Relaxed point defects in InLiZn3S5 (I-4)

Each is one defect in a periodic cell, named by the atoms that it adds and removes. Nearby atoms may have rearranged, and its site needn't be the most stable one. Unless it was free, the lattice is the bulk crystal's, which may come from another functional.

P in place of one S atom (In8Li8PS39Zn24, charge +1), relaxed in r2SCAN+rVV10:
80
Lattice="0 0 10.9526 12.2285 0 0 0 12.2285 0" pbc="T T T"
S 0.01 0.016 0.033
S 4.851 2.429 0.038
S 1.163 3.774 0.025
S 6.107 6.091 0.004
S 11.017 8.488 0.014
S 7.367 9.771 0.014
Zn 0.648 7.769 1.225
Zn 6.651 1.793 1.322
Li 3.032 3.182 1.306
Zn 11.523 4.416 1.285
Zn 7.959 5.498 1.293
Zn 4.257 6.739 1.274
Zn 5.603 10.406 1.327
Li 9.19 9.167 1.378
In 10.218 0.638 1.538
In 1.976 11.389 1.483
S 7.377 3.628 2.591
S 4.819 8.598 2.592
S 10.936 2.659 2.701
S 3.547 4.996 2.703
S 12.194 6.112 2.708
S 8.649 7.248 2.689
S 1.177 9.472 2.686
S 6.117 12.217 2.74
S 9.753 10.93 2.903
S 2.162 0.783 3.376
In 5.438 4.129 3.961
In 6.76 8.093 3.964
Li 9.104 3.155 4.133
Zn 1.748 5.557 4.091
Zn 10.466 6.846 4.108
Li 3.077 9.155 4.118
Zn 11.754 10.39 4.053
Zn 7.915 11.663 4.175
Zn 4.411 0.371 4.269
Zn 0.134 2.218 4.387
P 0.674 0.061 4.867
S 9.87 4.982 5.437
S 2.363 7.346 5.448
S 11.063 8.644 5.412
S 8.502 1.279 5.453
S 4.848 2.313 5.484
S 1.204 3.829 5.502
S 6.096 6.105 5.474
S 7.39 9.852 5.526
S 3.859 10.837 5.574
Zn 2.007 11.625 6.683
Zn 6.686 1.791 6.818
Li 3.01 3.029 6.806
Zn 11.667 4.473 6.808
Zn 0.55 7.964 6.772
Li 9.25 9.174 6.792
Zn 5.607 10.382 6.937
In 8.07 5.488 7
In 4.128 6.755 7.007
Zn 9.93 0.813 7.1
S 1.316 9.814 8.023
S 10.965 2.562 8.075
S 6.14 0.012 8.238
S 2.571 1.127 8.172
S 7.222 3.571 8.249
S 0.003 6.198 8.233
S 9.687 11.084 8.188
S 3.621 4.772 8.33
S 8.599 7.451 8.328
S 5.011 8.607 8.314
In 0.683 1.957 9.436
In 11.633 10.272 9.441
Zn 4.36 0.673 9.601
Li 9.141 3.089 9.608
Zn 1.811 5.562 9.591
Zn 10.403 6.698 9.611
Li 3.071 9.194 9.566
Zn 7.868 11.558 9.647
Zn 5.47 4.243 9.677
Zn 6.763 7.943 9.699
S 8.459 1.206 10.906
S 9.747 4.932 10.913
S 2.475 7.323 10.89
S 3.805 11.04 10.914

P in place of one S atom (In8Li8PS39Zn24, charge +3), loosely relaxed in r2SCAN+rVV10:
80
Lattice="0 0 10.9526 12.2285 0 0 0 12.2285 0" pbc="T T T"
S 8.3 1.241 0.012
S 2.446 7.303 0.017
S 11.046 8.431 0.042
S 3.756 11.035 0.03
P 5.607 3.377 0.966
Zn 8.122 5.852 1.129
Zn 4.391 6.831 1.077
Zn 11.524 4.342 1.3
Li 9.207 9.209 1.32
Zn 5.573 10.266 1.312
Zn 6.471 1.268 1.395
Zn 0.675 7.887 1.353
In 10.16 0.638 1.516
In 1.863 11.543 1.506
Li 2.368 3.094 1.721
S 4.162 4.55 2.065
S 7.335 3.822 2.229
S 4.769 8.501 2.621
S 11.105 2.531 2.724
S 12.225 6.08 2.705
S 8.71 7.355 2.727
S 1.106 9.652 2.798
S 2.443 1.193 2.939
S 9.696 10.926 2.886
S 6.03 11.964 2.899
In 6.763 8.118 3.959
In 5.632 4.106 4.09
Zn 10.474 6.782 4.131
Li 3.014 9.152 4.119
Zn 4.238 0.453 4.219
Zn 0.546 1.782 4.202
Li 9.312 2.977 4.156
Zn 11.57 10.35 4.167
Zn 7.943 11.626 4.251
Zn 1.318 5.524 4.442
S 9.875 4.895 5.388
S 2.403 7.249 5.431
S 8.484 1.25 5.473
S 4.887 2.316 5.49
S 1.22 3.578 5.506
S 6.127 6.108 5.478
S 11.046 8.538 5.465
S 3.599 10.947 5.528
S 12.134 12.199 5.477
S 7.309 9.838 5.577
Zn 1.743 11.56 6.732
Zn 10.305 0.632 6.764
Zn 6.729 1.792 6.84
Zn 11.649 4.274 6.815
Zn 0.574 7.929 6.793
Li 9.244 9.229 6.785
Zn 5.426 10.434 6.788
Li 3.1 3.094 6.88
In 8.156 5.483 7.01
In 4.141 6.704 7.069
S 2.443 1.144 8.104
S 10.829 2.493 8.076
S 1.299 9.728 8.101
S 6.088 0.006 8.194
S 0.055 6.091 8.154
S 4.956 8.676 8.241
S 9.65 11.126 8.182
S 7.227 3.593 8.259
S 8.724 7.466 8.269
S 3.721 4.757 8.496
Zn 4.1 0.152 9.23
In 0.535 1.936 9.423
In 11.536 10.206 9.414
Zn 6.875 8.2 9.455
Li 9.098 3.073 9.626
Zn 1.804 5.579 9.609
Zn 10.521 6.666 9.574
Li 3.054 9.143 9.635
Zn 7.871 11.618 9.593
Zn 5.698 4.508 9.729
S 6.293 6.438 10.812
S 1.131 3.764 10.904
S 9.805 4.925 10.884
S 7.375 9.861 10.939
S 12.144 12.213 10.943

P in place of one S atom (In8Li8PS39Zn24, charge +2, atomic moments summing to 0.6 μB), loosely relaxed in r2SCAN+rVV10:
80
Lattice="0 0 10.9526 12.2285 0 0 0 12.2285 0" pbc="T T T"
S 1.208 3.746 0.028
S 9.818 4.873 0.016
S 2.439 7.324 0.001
S 3.695 10.894 0.047
S 12.225 12.202 0.012
S 8.638 1.241 0.055
S 11.019 8.453 0.063
Zn 7.976 5.454 1.248
Zn 4.261 6.726 1.259
Zn 0.663 7.875 1.341
Li 9.149 9.151 1.343
Zn 5.591 10.378 1.346
Zn 6.759 1.639 1.374
Li 2.961 3.077 1.42
Zn 11.583 4.34 1.374
In 1.907 11.54 1.594
In 10.352 0.622 1.656
S 7.359 3.568 2.534
S 8.664 7.207 2.647
S 4.79 8.584 2.601
S 3.602 4.965 2.667
S 0.032 6.111 2.714
S 11.137 2.564 2.845
S 1.078 9.649 2.825
S 6.098 12.167 2.765
S 2.524 1.28 2.878
S 9.694 10.894 2.918
In 6.782 8.061 3.889
In 5.47 4.123 3.969
Li 9.147 3.03 4.111
Zn 1.781 5.454 4.095
Zn 10.497 6.778 4.065
Li 3.015 9.177 4.113
Zn 4.338 0.547 4.176
Zn 0.663 1.88 4.222
Zn 11.558 10.338 4.223
Zn 7.893 11.685 4.189
S 9.93 4.915 5.35
S 2.339 7.316 5.417
S 12.181 0.008 5.453
S 8.493 1.21 5.523
S 4.907 2.345 5.544
S 1.276 3.691 5.475
S 6.117 6.129 5.456
S 10.958 8.526 5.48
S 7.299 9.843 5.514
S 3.618 11.038 5.504
Zn 5.296 10.027 6.538
Zn 10.357 0.658 6.762
Zn 6.809 2.014 6.818
Li 3.057 3.047 6.84
Zn 11.714 4.342 6.753
Zn 0.509 7.872 6.769
Li 9.183 9.245 6.848
Zn 1.732 11.541 6.755
In 8.227 5.661 6.882
In 4.093 6.709 6.975
S 10.877 2.541 8.026
S 2.388 1.133 8.124
S 1.241 9.707 8.068
S 7.384 3.789 8.16
S 12.223 6.103 8.211
S 9.63 11.162 8.191
S 4.955 8.62 8.273
S 3.603 4.787 8.361
S 8.67 7.507 8.372
S 6.122 0.718 8.808
In 11.515 10.215 9.433
In 0.508 1.996 9.456
Zn 5.563 4.325 9.494
Zn 3.874 0.355 9.582
Li 9.175 3.106 9.585
Zn 1.771 5.578 9.634
Zn 6.774 7.945 9.643
Li 2.991 9.109 9.561
Zn 10.455 6.641 9.656
Zn 7.994 11.625 9.775
P 5.499 2.086 10.339
S 6.111 6.089 10.919
S 7.313 9.793 10.924

P in place of one S atom (In16Li16PS79Zn48, charge -1), relaxed in r2SCAN+rVV10:
160
Lattice="0 12.2285 -10.9526 12.2285 0 -10.9526 -12.2285 0 -10.9526" pbc="T T T"
Zn -0.625 10.428 -28.622
S -1.245 8.528 -27.412
S 3.702 10.984 -27.353
Zn 0.515 7.932 -26.075
Zn 1.802 11.605 -26.144
Li -3.033 9.215 -26.03
Zn 5.469 10.467 -26.019
S 1.335 9.698 -24.764
S -0.005 6.119 -24.652
S -2.557 11.123 -24.664
S 5.001 8.644 -24.603
S -6.127 12.226 -24.628
S -3.612 7.43 -24.51
In -0.641 10.238 -23.464
Zn -4.35 11.555 -23.252
Zn 7.898 11.573 -23.255
Zn 1.785 5.602 -23.224
Zn -1.79 6.661 -23.223
Zn -5.479 7.968 -23.193
Li 3.096 9.168 -23.248
S 0 0.002 -21.888
S 1.194 3.79 -21.871
S -2.451 4.896 -21.912
S 2.449 7.351 -21.887
S -1.195 8.468 -21.868
S -4.895 9.78 -21.899
S 7.35 9.781 -21.925
S -8.467 11.035 -21.943
S 3.789 11.035 -21.94
Li 3.062 3.097 -20.563
Zn -0.675 4.352 -20.559
Zn -4.262 5.481 -20.618
Zn -7.967 6.75 -20.619
Zn 4.269 6.752 -20.611
Zn 0.658 7.899 -20.556
Li 9.167 9.134 -20.563
Li -3.057 9.152 -20.554
Zn -6.66 10.439 -20.589
Zn 5.601 10.444 -20.587
In 1.982 11.597 -20.409
In -1.992 0.643 -20.347
In -10.237 11.589 -20.346
S -4.8 3.614 -19.3
S -7.429 8.617 -19.301
S 4.822 8.624 -19.306
S 3.586 5.002 -19.208
S -0.004 6.129 -19.183
S -3.587 7.24 -19.213
S 8.643 7.229 -19.209
S -6.117 12.225 -19.16
S -1.107 2.559 -19.147
S -11.122 9.673 -19.147
S 1.129 9.708 -19.127
S 2.532 1.337 -19.047
S -2.504 10.928 -19.027
S 9.697 10.894 -19.048
In -6.754 4.122 -17.944
In 5.461 4.117 -17.935
In -5.475 8.109 -17.944
In 6.768 8.113 -17.935
Li -3.016 3.035 -17.781
Zn 1.763 5.471 -17.793
Zn -1.77 6.775 -17.795
Zn 10.466 6.761 -17.794
Li -9.214 9.196 -17.782
Li 3.045 9.188 -17.789
Zn 4.298 0.517 -17.737
Zn 0.623 1.804 -17.669
Zn -0.631 10.379 -17.723
Zn -4.324 11.7 -17.741
Zn 7.93 11.714 -17.737
S 1.245 3.704 -16.459
S -2.332 4.918 -16.481
S 9.883 4.899 -16.478
S -9.897 7.313 -16.482
S 2.346 7.333 -16.477
P 0 0.001 -16.431
S -3.702 1.246 -16.4
S -7.331 2.347 -16.381
S 4.917 2.332 -16.377
S -6.115 6.115 -16.43
S 6.114 6.115 -16.428
S -1.229 8.557 -16.447
S -4.897 9.884 -16.381
S 7.312 9.898 -16.377
S 3.673 11.001 -16.412
Zn -1.802 0.624 -15.19
Zn -5.469 1.763 -15.066
Zn 6.774 1.771 -15.063
Li -9.187 3.046 -15.069
Li 3.033 3.015 -15.077
Zn -0.516 4.299 -15.122
Zn 11.699 4.325 -15.118
Zn 0.53 7.906 -15.118
Li -3.041 9.185 -15.069
Zn 5.455 10.46 -15.063
Zn 1.851 11.599 -15.135
In -4.117 5.462 -14.923
In 8.108 5.476 -14.915
In -8.113 6.769 -14.923
In 4.121 6.755 -14.914
S -1.335 2.532 -13.811
S 10.926 2.505 -13.832
S 1.302 9.726 -13.831
S 6.127 0.005 -13.676
S -9.707 1.131 -13.731
S 2.558 1.107 -13.712
S -5 3.586 -13.65
S 0.005 6.112 -13.699
S -2.522 11.101 -13.731
S 7.24 3.588 -13.646
S -8.623 4.823 -13.553
S 3.612 4.801 -13.558
S -3.605 7.408 -13.553
S 4.99 8.642 -13.646
In 0.642 1.992 -12.512
In -11.596 1.983 -12.449
In -0.633 10.249 -12.449
Zn -7.898 0.658 -12.303
Zn 4.35 0.676 -12.299
Li -3.095 3.062 -12.296
Li 9.151 3.059 -12.305
Zn 1.791 5.569 -12.27
Zn -1.785 6.629 -12.271
Li 3.078 9.173 -12.305
Zn -6.751 4.27 -12.248
Zn 5.48 4.263 -12.241
Zn -5.477 7.961 -12.248
S 0.001 0.001 -10.97
S -3.789 1.196 -10.988
S 8.467 1.197 -10.99
S -7.35 2.451 -10.972
S -6.114 6.115 -10.953
S 6.115 6.115 -10.953
S 2.451 7.335 -10.96
S 4.895 2.451 -10.947
S 1.195 3.762 -10.916
S -2.449 4.88 -10.934
S -1.194 8.441 -10.919
Zn -4.269 5.478 -9.658
Zn -5.601 1.786 -9.635
Zn 6.66 1.792 -9.636
Li 3.057 3.078 -9.601
Zn -0.657 4.332 -9.604
Zn 0.676 7.88 -9.607
In -1.981 0.634 -9.457
S -4.822 3.606 -8.353
S 3.587 4.991 -8.26
S 6.117 0.006 -8.207
S -1.129 2.523 -8.175
S 0.004 6.103 -8.232
S 2.505 1.303 -8.074
Zn 4.324 0.531 -6.788
Zn 0.631 1.852 -6.771
Li -3.044 3.043 -6.836
Zn 1.769 5.456 -6.843
S 0 0.001 -5.477
S -3.673 1.23 -5.459
S 1.229 3.674 -5.494
Zn -1.851 0.632 -4.183

P in place of one S atom (In16Li16PS79Zn48, atomic moments summing to 0.6 μB), relaxed in r2SCAN+rVV10:
160
Lattice="0 12.2285 -10.9526 12.2285 0 -10.9526 -12.2285 0 -10.9526" pbc="T T T"
Zn -0.629 10.31 -28.579
S -1.26 8.486 -27.368
S 3.742 10.965 -27.393
Zn 1.895 11.547 -26.186
Zn 0.53 7.883 -26.059
Li -3.066 9.196 -26.017
Zn 5.496 10.452 -26.014
S 1.302 9.72 -24.808
S -2.554 11.124 -24.698
S -0.003 6.1 -24.635
S 4.999 8.649 -24.597
S -3.611 7.416 -24.497
In -0.654 10.248 -23.454
Li 3.077 9.175 -23.27
Zn -4.354 11.565 -23.264
Zn 7.894 11.573 -23.257
Zn 1.791 5.589 -23.21
Zn -1.793 6.643 -23.212
Zn -5.483 7.966 -23.192
S 3.776 11.033 -21.957
S -0.001 0.006 -21.887
S 1.197 3.78 -21.853
S -2.443 4.88 -21.891
S 6.116 6.122 -21.902
S 2.443 7.359 -21.898
S -1.193 8.467 -21.876
S -4.882 9.785 -21.914
S 7.359 9.792 -21.907
S -8.47 11.037 -21.933
Zn -4.266 5.481 -20.619
Zn -7.964 6.746 -20.618
Zn 4.263 6.757 -20.619
Zn 0.66 7.9 -20.554
Li -3.055 9.152 -20.555
Zn -6.645 10.44 -20.596
Zn 5.586 10.44 -20.597
Li 3.059 3.089 -20.543
Zn -0.661 4.357 -20.54
Li 9.183 9.172 -20.522
In -1.977 0.666 -20.356
In -10.243 11.603 -20.355
In 1.988 11.593 -20.401
S -4.818 3.609 -19.314
S -7.413 8.617 -19.313
S 4.811 8.625 -19.309
S 3.585 5.005 -19.211
S -0.001 6.135 -19.175
S -3.583 7.238 -19.218
S 8.643 7.24 -19.208
S -1.097 2.557 -19.103
S -11.112 9.7 -19.1
S 1.124 9.706 -19.128
S 2.513 1.328 -19.004
S -2.505 10.925 -19.028
S 9.747 10.95 -18.972
In -6.76 4.121 -17.942
In 5.465 4.123 -17.942
In -5.468 8.108 -17.946
In 6.755 8.11 -17.939
Li -3.035 3.064 -17.789
Zn 1.776 5.5 -17.8
Zn 10.449 6.732 -17.799
Zn -1.771 6.785 -17.794
Li -9.183 9.16 -17.79
Li 3.04 9.194 -17.791
Zn 4.331 0.532 -17.746
Zn -0.633 10.381 -17.72
Zn -4.319 11.702 -17.741
Zn 7.89 11.716 -17.732
Zn 0.656 1.893 -17.63
S -2.336 4.927 -16.478
S 9.879 4.89 -16.473
S -9.889 7.307 -16.472
S 2.345 7.346 -16.474
P -0.008 0.025 -16.426
S -3.749 1.273 -16.424
S 4.92 2.338 -16.38
S -7.345 2.35 -16.379
S 1.265 3.748 -16.431
S -6.113 6.116 -16.429
S 6.11 6.117 -16.427
S -1.231 8.561 -16.444
S -4.888 9.882 -16.386
S 7.305 9.898 -16.379
S 3.67 11 -16.411
Zn -1.906 0.631 -15.231
Zn 6.78 1.773 -15.068
Li -9.193 3.047 -15.062
Li 3.055 3.034 -15.073
Zn -0.524 4.331 -15.122
Zn 11.697 4.316 -15.118
Zn 0.526 7.911 -15.118
Li -3.039 9.189 -15.067
Zn 5.445 10.459 -15.061
Zn 1.848 11.6 -15.136
Zn -5.501 1.784 -15.05
In -4.119 5.474 -14.913
In 8.105 5.471 -14.912
In -8.101 6.761 -14.912
In 4.116 6.759 -14.913
S -1.309 2.498 -13.868
S 2.523 1.094 -13.769
S 10.92 2.504 -13.828
S 1.301 9.727 -13.829
S -6.13 0 -13.681
S 6.125 0.003 -13.687
S -9.705 1.128 -13.727
S -0.002 6.122 -13.687
S -2.527 11.107 -13.731
S -4.999 3.594 -13.641
S 7.237 3.583 -13.643
S 4.988 8.643 -13.642
S -8.62 4.818 -13.543
S 3.606 4.813 -13.548
S -3.606 7.421 -13.545
In -11.592 1.995 -12.458
In 0.638 1.98 -12.503
In -0.64 10.245 -12.457
Zn -7.897 0.663 -12.301
Zn 4.337 0.659 -12.33
Li -3.075 3.056 -12.32
Li 9.149 3.057 -12.301
Zn 1.787 5.586 -12.262
Zn -1.791 6.646 -12.257
Li 3.075 9.174 -12.302
Zn -6.751 4.27 -12.233
Zn 5.478 4.263 -12.244
Zn -5.473 7.971 -12.234
S -0.004 -0.001 -10.968
S -3.778 1.199 -11.002
S 8.464 1.194 -10.979
S -7.355 2.448 -10.96
S 4.872 2.438 -10.976
S 6.112 6.112 -10.956
S 1.192 3.759 -10.928
S -2.443 4.877 -10.944
S 2.442 7.349 -10.938
S -1.196 8.459 -10.897
Zn -4.263 5.482 -9.663
Zn -5.588 1.795 -9.645
Zn 6.635 1.791 -9.647
Li 3.055 3.076 -9.605
Zn -0.659 4.334 -9.601
Zn 0.664 7.887 -9.585
In -1.991 0.64 -9.446
S -4.816 3.612 -8.355
S 3.584 4.989 -8.263
S -6.105 0.001 -8.219
S 6.105 0.004 -8.218
S -1.124 2.526 -8.175
S 0.004 6.106 -8.219
S 2.504 1.305 -8.076
Zn 4.317 0.531 -6.783
Zn 0.633 1.849 -6.767
Li -3.043 3.04 -6.839
Zn 1.775 5.447 -6.838
S -0.001 0.001 -5.476
S -3.672 1.231 -5.462
S 1.228 3.671 -5.49
Zn -1.851 0.634 -4.186
